Relaxed point defects in Ca3MgO4 (Cmmm)

Each is one defect in a periodic cell, named by the atoms that it adds and removes. Nearby atoms may have rearranged, and its site needn't be the most stable one. Unless it was free, the lattice is the bulk crystal's, which may come from another functional.

Mn in place of one Ca atom (Ca26Mg9MnO36, charge +4, atomic moments summing to 1.2 μB), loosely relaxed in r2SCAN:
72
Lattice="0 9.3293 -3.3015 0 0 -9.9046 -9.9036 4.6647 0" pbc="T T T"
O -1.394 9.339 -11.869
Ca -4.948 7.003 -11.555
Ca -1.633 7.051 -11.586
O -8.408 9.329 -11.56
Ca -8.255 11.719 -11.576
O -4.802 9.335 -11.531
O 0.001 1.903 -9.906
O -3.288 2.243 -9.903
Mn -9.901 4.667 -9.902
Mg -6.631 4.666 -9.9
Ca -3.307 4.667 -9.919
Mg -0.011 4.907 -9.917
O -6.616 6.899 -9.915
O -3.289 7.142 -9.916
Ca -6.652 9.331 -9.911
O -9.902 11.632 -9.914
O -6.606 11.804 -9.91
Mg -3.46 9.326 -9.765
O -8.469 4.674 -8.542
Ca -4.943 2.342 -8.254
Ca -1.626 2.306 -8.276
O -1.532 4.654 -8.316
Ca -8.266 6.968 -8.271
Ca -4.986 6.976 -8.253
Ca -1.652 7.021 -8.252
O -8.391 9.324 -8.296
O -4.907 9.334 -8.252
O -1.794 9.331 -8.26
O -5.085 4.668 -8.229
Ca -8.249 11.684 -8.25
Mg -3.448 9.327 -6.744
O -3.281 2.191 -6.615
Ca -9.891 4.68 -6.628
Ca -3.243 4.67 -6.607
O -6.611 6.87 -6.599
O -9.901 7.089 -6.604
O -3.288 7.126 -6.609
Mg -9.903 9.333 -6.605
Ca -6.652 9.326 -6.599
Ca -0.006 9.322 -6.577
O -9.899 11.577 -6.601
O -6.614 11.804 -6.592
Mg -6.445 4.67 -6.462
Ca -4.948 2.338 -4.954
Ca -1.648 2.316 -4.957
O -4.987 4.671 -4.952
Ca -8.243 6.98 -4.952
Ca -4.916 7.031 -4.956
O -4.806 9.338 -4.975
O -8.105 4.669 -4.948
O -1.505 4.676 -4.907
Ca -1.632 7.033 -4.938
O -8.369 9.346 -4.896
Ca -8.27 11.694 -4.93
O -1.431 9.328 -4.663
Mg -6.442 4.672 -3.446
O -3.292 2.195 -3.298
Ca -3.245 4.665 -3.29
O -6.607 6.856 -3.289
O -9.9 7.034 -3.294
O -3.283 7.098 -3.296
Mg -9.883 9.093 -3.29
Ca -6.594 9.33 -3.296
Mg -3.269 9.332 -3.313
O -6.608 11.755 -3.304
O -9.899 12.096 -3.302
Ca -4.951 2.336 -1.651
O -5.103 4.671 -1.678
Ca -1.644 2.285 -1.632
O -1.486 4.674 -1.647
Ca -8.267 6.95 -1.623
O -8.5 4.662 -1.337

Mn in place of one Ca atom (Ca53Mg18MnO72, atomic moments summing to 4.7 μB), relaxed in r2SCAN:
144
Lattice="9.9036 -4.6647 6.6031 9.9036 4.6647 -6.6031 -6.6024 9.3293 6.6031" pbc="T T T"
O 8.159 4.666 -4.953
O 6.599 2.409 -3.296
O 13.201 2.413 -3.308
Mg 6.606 4.665 -3.301
Ca 9.924 4.692 -3.319
O 6.61 6.92 -3.302
Ca 6.601 9.328 -3.299
Ca 8.254 2.337 -1.652
Ca 11.554 2.335 -1.653
Ca 14.853 2.336 -1.652
O 8.16 4.669 -1.659
O 11.65 4.666 -1.653
Ca 8.258 6.998 -1.657
Ca 4.946 2.332 -1.644
O 5.044 4.66 -1.643
Ca 4.951 6.992 -1.649
O 4.851 9.328 -1.647
Ca 0.021 0.026 0.016
Mg 3.288 0.022 0.023
Ca 6.603 0.001 -0.003
Mg 9.903 0 0
Ca 13.205 -0.001 0
Mg 16.511 0.002 0.002
O 3.256 2.246 0.045
O 9.903 2.257 0
O 16.514 2.259 0.001
O 6.595 2.409 0
O 13.205 2.409 -0.002
Ca 3.28 4.637 0.017
Mg 6.598 4.665 0
Ca 9.903 4.665 -0.004
Mg 13.204 4.666 -0.004
O 6.606 6.92 -0.004
O 3.299 7.06 0.004
O 9.904 7.073 -0.011
Mg 3.3 9.328 0.003
Ca 6.601 9.328 -0.001
O 3.304 11.596 0.005
O 4.857 -0.001 1.65
O 1.762 0.064 1.648
O 8.153 4.664 1.649
O 11.651 4.665 1.65
O 14.758 4.665 1.649
Ca 8.255 6.996 1.648
Ca 11.554 6.997 1.645
O 4.852 9.333 1.649
O 8.351 -0.001 1.652
O 11.457 0 1.652
O 14.956 0.001 1.653
Ca -1.626 2.335 1.65
Mn 1.651 2.332 1.651
Ca 4.928 2.33 1.651
Ca 8.249 2.332 1.651
Ca 11.554 2.332 1.651
Ca 14.859 2.332 1.651
O 1.539 4.602 1.653
O 5.045 4.663 1.652
Ca 1.651 6.988 1.651
Ca 4.95 6.992 1.651
O 1.749 9.325 1.653
O 8.349 9.329 1.65
Ca 1.652 11.667 1.652
Ca 4.952 11.671 1.651
O 9.905 -2.257 3.311
Mg 3.291 0.025 3.283
Ca 6.603 0 3.302
Mg 9.905 -0.001 3.306
Ca 13.205 0 3.306
O 3.257 2.243 3.257
O 9.903 2.255 3.303
O 0.046 2.419 3.256
O 6.595 2.406 3.299
O 13.205 2.408 3.302
Mg 0.013 4.643 3.278
Ca 3.28 4.639 3.285
Mg 6.598 4.663 3.3
Ca 9.904 4.665 3.303
Mg 13.205 4.665 3.302
O 0.004 6.918 3.295
O 6.602 6.922 3.3
O 13.205 6.921 3.301
O 3.299 7.062 3.296
O 9.905 7.075 3.301
Ca 0.001 9.331 3.302
Mg 3.302 9.33 3.298
Ca 6.6 9.33 3.301
Mg 9.905 9.332 3.303
O 3.303 11.598 3.298
O 4.852 0.006 4.947
Ca 1.651 2.332 4.927
Ca 4.945 2.332 4.945
O -1.553 4.66 4.95
O 5.042 4.659 4.945
Ca 1.652 6.994 4.95
Ca 4.949 6.992 4.95
O 1.751 9.33 4.949
O 4.852 9.328 4.95
Ca 8.259 -2.331 4.96
Ca 11.554 -2.332 4.977
O 8.354 -0.006 4.957
O 11.458 0 4.955
Ca 8.255 2.329 4.953
Ca 11.554 2.33 4.955
O 1.554 4.663 4.951
O 8.155 4.663 4.953
O 11.654 4.665 4.956
Ca -4.952 7 4.955
Ca -1.651 6.997 4.952
Ca 8.253 6.997 4.952
Ca 11.557 7.002 4.955
O -1.748 9.335 4.954
O 8.351 9.331 4.952
O 11.464 9.335 4.96
O 9.947 -2.243 6.647
Ca 6.602 0 6.603
Mg 9.914 -0.025 6.622
O 3.3 2.257 6.594
O 9.907 2.252 6.609
O 6.598 2.408 6.597
Mg 0 4.664 6.599
Ca 3.301 4.664 6.6
Mg 6.602 4.662 6.602
Ca 9.906 4.664 6.603
O 0.001 6.921 6.602
O 6.601 6.918 6.604
O -3.305 7.076 6.609
O 3.301 7.073 6.603
O 9.904 7.072 6.605
O 8.348 0.001 8.254
Ca 4.95 2.333 8.251
Ca 8.252 2.333 8.254
O 1.554 4.664 8.253
O 5.05 4.665 8.254
O 8.158 4.666 8.254
Ca -1.65 6.997 8.254
Ca 1.652 6.997 8.256
Ca 4.952 6.997 8.258
Ca 8.251 6.998 8.257
O 6.602 2.409 9.905
Ca 3.303 4.665 9.908
Mg 6.603 4.666 9.909
O 0.005 6.922 9.91
O 6.601 6.922 9.915
O 5.048 4.667 11.556

Mn in place of one Ca atom (Ca26Mg9MnO36, charge +2, atomic moments summing to 3 μB), relaxed in HSE06:
72
Lattice="0 9.3293 -3.3015 0 0 -9.9046 -9.9036 4.6647 0" pbc="T T T"
Ca -1.65 6.984 -11.552
O -1.741 9.32 -11.557
Ca -8.263 11.626 -11.561
Ca -4.942 11.655 -11.554
O -8.352 9.328 -11.542
O -4.88 9.314 -11.538
O -3.272 2.244 -9.91
Mg -6.606 4.645 -9.906
Ca -9.895 4.661 -9.901
Ca -3.303 4.66 -9.897
Mg 0 4.666 -9.898
O -3.335 7.061 -9.91
Ca -6.607 9.328 -9.896
Mg -3.299 9.329 -9.908
O -9.874 11.566 -9.897
O -6.629 11.755 -9.918
O -6.851 6.946 -9.663
O -9.653 7.048 -9.663
Ca -1.63 2.323 -8.256
O -5.082 4.669 -8.25
O -1.517 4.652 -8.263
O -8.172 4.978 -8.256
Mn -8.252 6.993 -8.256
Ca -4.97 6.998 -8.258
Ca -1.659 6.996 -8.262
O -8.332 9.01 -8.257
O -4.859 9.332 -8.26
O -1.721 9.337 -8.278
Ca -8.239 11.691 -8.255
O -9.653 7.043 -6.851
O -6.852 6.942 -6.85
O -3.266 2.266 -6.604
Ca -9.897 4.663 -6.618
Mg -6.6 4.659 -6.614
Ca -3.296 4.668 -6.617
O -3.328 7.083 -6.603
Mg -9.898 9.345 -6.609
Ca -6.609 9.33 -6.615
Mg -3.329 9.319 -6.614
O -9.884 11.54 -6.63
O -6.607 11.719 -6.62
Ca -9.898 13.982 -6.605
Ca -4.951 2.337 -4.961
O -1.528 4.631 -4.977
O -8.152 4.66 -4.971
O -5.071 4.693 -4.984
Ca -8.252 6.992 -4.967
Ca -1.64 6.991 -4.957
O -8.356 9.316 -4.965
O -4.877 9.317 -4.973
Ca -8.252 11.658 -4.955
Ca -4.96 11.659 -4.954
Ca -1.666 2.316 -4.938
Ca -4.931 7.006 -4.935
O -1.725 9.334 -4.939
O -3.285 2.27 -3.304
Mg -6.607 4.677 -3.299
Ca -3.3 4.664 -3.304
O -6.603 6.933 -3.304
O -9.902 7.057 -3.305
O -3.315 7.057 -3.305
Mg -9.897 9.314 -3.312
Ca -6.606 9.339 -3.305
Mg -3.272 9.337 -3.296
O -9.897 11.601 -3.29
O -6.619 11.78 -3.282
Ca -1.668 2.314 -1.674
Ca -4.933 7.005 -1.672
O -1.528 4.627 -1.625
O -8.148 4.671 -1.645
O -5.072 4.688 -1.632
Ca -8.253 6.995 -1.642

Mn in place of one Ca atom (Ca26Mg9MnO36, charge +1, atomic moments summing to 3.9 μB), relaxed in HSE06:
72
Lattice="0 9.3293 -3.3015 0 0 -9.9046 -9.9036 4.6647 0" pbc="T T T"
Ca -9.869 13.976 -13.183
Ca -1.653 6.979 -11.553
O -1.744 9.319 -11.561
Ca -8.255 11.632 -11.56
Ca -4.938 11.645 -11.554
O -8.349 9.315 -11.547
O -4.872 9.312 -11.537
O -3.269 2.244 -9.907
Mg -6.637 4.618 -9.856
Ca -3.303 4.66 -9.901
O -3.335 7.065 -9.908
Ca -6.632 9.338 -9.88
Mg -3.3 9.328 -9.908
O -9.899 11.586 -9.904
O -6.603 11.735 -9.911
Mg -9.868 9.365 -9.85
O -6.823 6.929 -9.689
O -9.681 7.06 -9.687
Ca -1.619 2.325 -8.255
O -8.14 4.663 -8.257
O -5.064 4.661 -8.255
O -1.535 4.661 -8.259
Mn -8.252 6.993 -8.256
Ca -4.981 6.996 -8.258
Ca -1.663 7.007 -8.262
O -8.365 9.326 -8.257
O -4.856 9.333 -8.256
O -1.728 9.34 -8.279
Ca -8.247 11.686 -8.256
O -6.824 6.93 -6.826
O -9.682 7.061 -6.824
Mg -6.636 4.626 -6.663
Mg -9.867 9.372 -6.659
O -3.265 2.262 -6.606
Ca -9.872 4.653 -6.635
Ca -3.298 4.667 -6.613
O 0 6.922 -6.614
O -3.331 7.083 -6.606
Ca -6.634 9.344 -6.634
Mg -3.33 9.328 -6.612
O -6.597 11.746 -6.612
Ca -9.901 13.988 -6.605
Ca -4.947 2.341 -4.961
Ca -1.648 2.324 -4.951
O -1.539 4.638 -4.973
O -8.155 4.673 -4.966
O -5.058 4.687 -4.975
Ca -8.252 6.995 -4.976
Ca -1.647 6.99 -4.956
O -8.349 9.322 -4.966
O -4.874 9.318 -4.981
Ca -8.251 11.658 -4.956
Ca -4.953 11.661 -4.954
Ca -4.951 7 -4.95
O -1.728 9.333 -4.931
O -3.276 2.264 -3.304
Mg -6.607 4.664 -3.303
Ca -3.3 4.664 -3.304
O -6.604 6.924 -3.304
O -0.001 6.909 -3.3
O -9.901 7.065 -3.305
O -3.325 7.063 -3.305
Mg -9.898 9.326 -3.307
Ca -6.604 9.333 -3.305
Mg -3.27 9.328 -3.297
O -6.599 11.734 -3.298
Ca -1.649 2.321 -1.659
Ca -4.952 6.997 -1.658
O -1.542 4.632 -1.634
O -8.155 4.664 -1.643
O -5.061 4.682 -1.636
Ca -8.253 6.992 -1.633

Mn in place of one Ca atom (Ca26Mg9MnO36, atomic moments summing to 4.8 μB), loosely relaxed in HSE06:
72
Lattice="0 9.3293 -3.3015 0 0 -9.9046 -9.9036 4.6647 0" pbc="T T T"
Ca -1.643 6.993 -11.554
O -8.347 9.327 -11.554
O -1.739 9.329 -11.562
Ca -8.252 11.661 -11.556
Ca -4.951 11.653 -11.554
O -4.859 9.32 -11.549
O -3.295 2.25 -9.908
Ca -9.884 4.679 -9.9
Mg -6.618 4.687 -9.875
Ca -3.302 4.659 -9.906
O -6.648 6.911 -9.864
O -9.861 7.078 -9.867
O -3.308 7.067 -9.908
Mg -9.892 9.293 -9.893
Ca -6.619 9.31 -9.895
Mg -3.299 9.328 -9.908
O -9.894 11.595 -9.906
O -6.608 11.723 -9.909
Ca -1.633 2.333 -8.258
O -8.146 4.724 -8.261
O -5.048 4.662 -8.253
O -1.55 4.663 -8.26
Mn -8.253 6.993 -8.256
Ca -4.969 6.991 -8.256
Ca -1.649 7.002 -8.262
O -8.36 9.264 -8.255
O -4.861 9.325 -8.254
O -1.742 9.334 -8.265
Ca -8.25 11.657 -8.259
Ca -4.956 11.66 -8.261
O -9.858 7.077 -6.651
O -3.293 2.26 -6.606
Ca -9.885 4.679 -6.617
Mg -6.615 4.695 -6.622
Ca -3.296 4.667 -6.606
O -6.646 6.91 -6.646
O -3.306 7.076 -6.607
Mg -9.885 9.302 -6.637
Ca -6.621 9.309 -6.616
Mg -3.311 9.329 -6.607
Ca 0.001 9.326 -6.608
O -9.898 11.581 -6.612
O -6.603 11.726 -6.609
Ca -1.646 2.33 -4.96
O -8.156 4.662 -4.958
O -5.049 4.668 -4.962
O -1.55 4.656 -4.953
Ca -8.253 6.994 -4.968
Ca -4.954 6.995 -4.957
Ca -1.644 6.994 -4.957
O -8.347 9.323 -4.953
O -4.861 9.323 -4.961
Ca -8.251 11.659 -4.956
Ca -4.955 11.658 -4.954
O -1.74 9.329 -4.949
O -3.296 2.258 -3.305
O 0.001 2.403 -3.307
Mg -6.602 4.668 -3.301
Ca -3.301 4.663 -3.306
O -6.603 6.921 -3.302
O -3.304 7.069 -3.303
Mg -9.9 9.32 -3.309
Ca -6.601 9.328 -3.302
Mg -3.289 9.327 -3.303
O -9.899 11.591 -3.302
O -6.605 11.737 -3.299
Ca -1.646 2.327 -1.653
O -8.156 4.665 -1.656
O -5.048 4.666 -1.655
Ca -4.955 6.993 -1.65
O -1.552 4.655 -1.649
Ca -8.255 6.993 -1.642

Mn in place of one Ca atom (Ca26Mg9MnO36, charge -1, atomic moments summing to 4.1 μB), relaxed in HSE06:
72
Lattice="0 9.3293 -3.3015 0 0 -9.9046 -9.9036 4.6647 0" pbc="T T T"
Ca -1.637 7.006 -11.553
O -8.346 9.325 -11.563
O -1.764 9.33 -11.56
Ca -8.238 11.652 -11.552
O -4.857 9.315 -11.55
Ca -4.945 11.642 -11.548
O -3.295 2.243 -9.905
Ca -9.847 4.731 -9.855
Mg -6.606 4.685 -9.886
Ca -3.301 4.655 -9.904
O -6.611 6.851 -9.941
O -9.892 7.133 -9.941
O -3.309 7.066 -9.906
Mg -9.893 9.297 -9.883
Ca -6.649 9.253 -9.861
Mg -3.3 9.326 -9.908
O -9.898 11.613 -9.918
O -6.604 11.705 -9.896
Ca -1.582 2.334 -8.254
O -8.059 4.655 -8.253
O -5.03 4.654 -8.253
O -1.567 4.672 -8.26
Mn -8.258 6.989 -8.256
Ca -5.018 6.99 -8.259
Ca -1.654 7.014 -8.268
O -8.442 9.332 -8.261
O -4.839 9.324 -8.257
O -1.745 9.342 -8.265
Ca -4.962 11.649 -8.262
Ca -8.264 11.667 -8.263
Ca -9.856 4.736 -6.655
Ca -6.657 9.258 -6.657
O -3.292 2.256 -6.608
Mg -6.611 4.692 -6.631
Ca -3.297 4.666 -6.61
O -6.615 6.856 -6.575
O -0.005 6.935 -6.604
O -9.894 7.139 -6.569
O -3.305 7.078 -6.608
Mg -9.897 9.304 -6.628
Mg -3.323 9.321 -6.615
Ca -0.004 9.329 -6.606
O -6.61 11.72 -6.615
Ca -1.653 2.339 -4.954
O -8.157 4.665 -4.95
Ca -8.254 6.997 -4.969
Ca -4.949 6.989 -4.956
O -8.346 9.331 -4.951
O -4.863 9.316 -4.974
Ca -4.959 11.643 -4.962
Ca -8.252 11.66 -4.956
O -5.038 4.654 -4.946
O -1.559 4.675 -4.945
Ca -1.639 7.012 -4.949
O -1.739 9.339 -4.938
O -3.306 2.253 -3.304
O -0.006 2.404 -3.304
Mg -6.609 4.664 -3.312
Ca -3.3 4.66 -3.304
O -6.595 6.918 -3.305
O -3.295 7.069 -3.306
Mg -9.895 9.324 -3.298
Ca -6.596 9.323 -3.305
Mg -3.277 9.33 -3.296
O -9.892 11.596 -3.296
O -6.594 11.718 -3.308
Ca -1.653 2.337 -1.654
O -5.04 4.65 -1.663
O -8.158 4.659 -1.658
O -1.561 4.67 -1.663
Ca -4.948 6.987 -1.656
Ca -8.251 6.992 -1.64
